Relaxed surfaces of Sc3AlC3 (Pmma)

Miller indices refer to the conventional cell with roughly a = 6.6 Å, b = 3.3 Å, c = 9.6 Å. A slab's termination, or an adsorbate's site, needn't be the most stable one. Unless it was free, the lattice is the bulk crystal's, which may come from another functional.

A (101) slab with Al2Sc6 beyond the crystal's formula (Al12C30Sc36), relaxed in r2SCAN+rVV10:
78
Lattice="3.2909 0 0 0 23.0824 0 0 0 28.6593" pbc="T T F"
Sc 1.645 0.529 7.641
Al 0 3.152 7.827
Sc 1.645 11.578 7.793
Al 0 14.353 7.769
Sc 1.645 16.829 7.855
Sc 1.645 5.55 8.008
Sc 0 8.59 7.999
Sc 0 19.934 8.064
C 1.645 21.675 8.514
C 0 1.387 8.785
C 0 12.609 8.786
C 0 17.871 8.941
C 1.645 9.622 8.958
C 0 6.639 9.067
C 1.645 20.632 9.405
Sc 1.645 2.287 10.138
Sc 1.645 13.628 10.088
Sc 0 22.385 10.079
Al 0 16.203 10.173
Al 0 4.986 10.339
Sc 0 10.732 10.264
Sc 1.645 7.576 10.416
Sc 1.645 18.695 10.381
C 1.645 0.515 11.367
C 1.645 11.971 11.431
C 1.645 22.426 11.964
C 1.645 10.806 12.066
Sc 1.645 15.682 12.717
Sc 1.645 4.197 12.81
Al 0 18.157 12.81
Al 0 6.662 12.86
Sc 0 0.521 13.252
Sc 0 12.017 13.274
Sc 1.645 20.729 13.337
Sc 1.645 9.194 13.456
C 1.645 2.31 13.888
C 1.645 13.83 13.877
C 0 16.549 13.985
C 0 5.059 14.083
C 0 21.655 14.576
C 0 10.165 14.674
C 1.645 1.322 14.771
C 1.645 12.884 14.782
Sc 1.645 17.52 15.203
Sc 1.645 5.985 15.322
Sc 0 3.111 15.407
Sc 0 14.697 15.386
Al 0 8.557 15.849
Al 0 20.052 15.8
Sc 1.645 22.518 15.849
Sc 1.645 11.033 15.943
C 1.645 15.908 16.593
C 1.645 4.288 16.696
C 1.645 14.743 17.228
C 1.645 3.116 17.292
Sc 1.645 19.138 18.243
Sc 1.645 8.019 18.278
Al 0 21.728 18.321
Sc 0 15.982 18.396
Sc 1.645 1.345 18.521
Al 0 10.512 18.486
Sc 0 4.329 18.58
Sc 1.645 13.086 18.571
C 1.645 6.082 19.254
C 0 20.075 19.592
C 0 8.843 19.718
C 1.645 17.092 19.702
C 0 2.245 19.874
C 0 14.105 19.873
C 1.645 5.039 20.145
Sc 0 6.78 20.595
Sc 0 18.124 20.66
Sc 1.645 21.165 20.651
Al 0 0.479 20.833
Sc 1.645 9.886 20.805
Al 0 12.361 20.89
Sc 1.645 15.136 20.867
Sc 1.645 3.102 21.018

A (101) slab with Al2C2Sc6 beyond the crystal's formula (Al6C14Sc18), relaxed in r2SCAN+rVV10:
38
Lattice="3.2909 0 0 0 11.5412 0 0 0 28.6593" pbc="T T F"
Sc 1.645 0.029 7.815
Al 0 2.844 7.777
Sc 1.645 5.339 7.943
Sc 0 8.532 7.972
C 0 1.089 8.795
C 0 6.49 8.944
C 1.645 9.569 8.939
Sc 1.645 2.102 10.103
Al 0 4.852 10.266
Sc 1.645 7.435 10.32
Sc 0 10.688 10.266
C 1.645 0.418 11.422
C 1.645 10.797 12.066
Sc 1.645 4.158 12.731
Al 0 6.624 12.733
Sc 0 0.461 13.271
Sc 1.645 9.165 13.455
C 1.645 2.294 13.881
C 0 5.046 13.98
C 0 10.127 14.68
C 1.645 1.338 14.778
Sc 1.645 6.008 15.204
Sc 0 3.171 15.388
Al 0 8.549 15.926
Sc 1.645 11.015 15.928
C 1.645 4.376 16.594
C 1.645 3.213 17.237
Sc 1.645 7.738 18.339
Sc 0 4.485 18.393
Al 0 10.321 18.393
Sc 1.645 1.529 18.556
C 1.645 5.604 19.721
C 0 8.683 19.715
C 0 2.543 19.864
Sc 0 6.641 20.687
Sc 1.645 9.834 20.716
Sc 1.645 3.603 20.845
Al 0 0.788 20.882

A (101) slab with AlCSc3 beyond the crystal's formula (Al6C16Sc18), relaxed in r2SCAN+rVV10:
40
Lattice="3.2909 0 0 0 11.5412 0 0 0 28.6593" pbc="T T F"
Sc 1.645 0.517 7.588
Al 0 3.11 7.789
Sc 1.645 5.495 7.914
Sc 0 8.46 8.104
C 1.645 10.173 8.531
C 0 1.354 8.745
C 0 6.468 9.061
C 1.645 9.161 9.448
Sc 1.645 2.259 10.087
Sc 0 10.892 10.08
Al 0 4.796 10.247
Sc 1.645 7.272 10.485
C 1.645 0.539 11.37
C 1.645 10.912 11.968
Sc 1.645 4.181 12.797
Al 0 6.659 12.942
Sc 0 0.539 13.253
Sc 1.645 9.226 13.333
C 1.645 2.306 13.885
C 0 5.025 14.09
C 0 10.148 14.569
C 1.645 1.326 14.774
Sc 1.645 5.947 15.327
Sc 0 3.093 15.406
Al 0 8.514 15.718
Sc 1.645 10.992 15.862
C 1.645 4.261 16.691
C 1.645 3.093 17.289
Sc 1.645 7.901 18.174
Al 0 10.377 18.413
Sc 1.645 1.373 18.573
Sc 0 4.281 18.579
C 1.645 6.012 19.211
C 0 8.705 19.598
C 0 2.277 19.914
C 1.645 5 20.128
Sc 0 6.713 20.555
Sc 1.645 9.678 20.745
Al 0 0.522 20.87
Sc 1.645 3.115 21.071

A (101) slab with Sc6 beyond the crystal's formula (Al10C30Sc36), relaxed in r2SCAN+rVV10:
76
Lattice="3.2909 0 0 0 23.0824 0 0 0 28.6593" pbc="T T F"
Sc 1.645 0.49 7.638
Sc 1.645 11.331 7.689
Al 0 3.088 7.81
Sc 1.645 5.461 7.993
Sc 0 8.471 8.004
Sc 1.645 16.935 8.041
Sc 0 19.923 8.117
C 1.645 21.655 8.54
C 0 12.353 8.627
C 0 1.341 8.788
C 1.645 9.459 9.011
C 0 6.54 9.058
C 0 17.905 9.092
C 1.645 20.643 9.463
Sc 1.645 13.571 9.655
Sc 1.645 2.259 10.129
Sc 0 22.38 10.103
Sc 0 10.681 10.238
Al 0 4.911 10.329
Al 0 16.204 10.275
Sc 1.645 7.485 10.402
Sc 1.645 18.754 10.513
C 1.645 12.141 11.317
C 1.645 0.51 11.382
C 1.645 10.992 11.981
C 1.645 22.423 11.983
Sc 1.645 4.2 12.803
Sc 1.645 15.682 12.766
Al 0 6.689 12.864
Al 0 18.157 12.953
Sc 0 12.091 13.237
Sc 0 0.519 13.261
Sc 1.645 9.294 13.321
Sc 1.645 20.73 13.354
C 1.645 2.309 13.887
C 1.645 13.834 13.88
C 0 5.069 14.069
C 0 16.52 14.077
C 0 10.194 14.582
C 0 21.645 14.59
C 1.645 1.323 14.772
C 1.645 12.88 14.779
Sc 1.645 5.984 15.306
Sc 1.645 17.42 15.338
Sc 0 3.113 15.398
Sc 0 14.623 15.422
Al 0 8.557 15.707
Al 0 20.025 15.795
Sc 1.645 11.033 15.893
Sc 1.645 22.514 15.856
C 1.645 4.291 16.676
C 1.645 15.723 16.678
C 1.645 3.122 17.277
C 1.645 14.574 17.342
Sc 1.645 7.961 18.146
Sc 1.645 19.229 18.257
Al 0 21.803 18.33
Al 0 10.51 18.384
Sc 0 16.034 18.421
Sc 1.645 1.372 18.531
Sc 0 4.334 18.556
Sc 1.645 13.144 19.004
C 1.645 6.072 19.196
C 0 8.81 19.567
C 1.645 17.256 19.648
C 0 20.174 19.602
C 0 2.29 19.871
C 0 14.361 20.033
C 1.645 5.059 20.119
Sc 0 6.791 20.542
Sc 1.645 9.779 20.618
Sc 0 18.243 20.655
Sc 1.645 21.254 20.666
Al 0 0.543 20.849
Sc 1.645 3.142 21.021
Sc 1.645 15.383 20.97
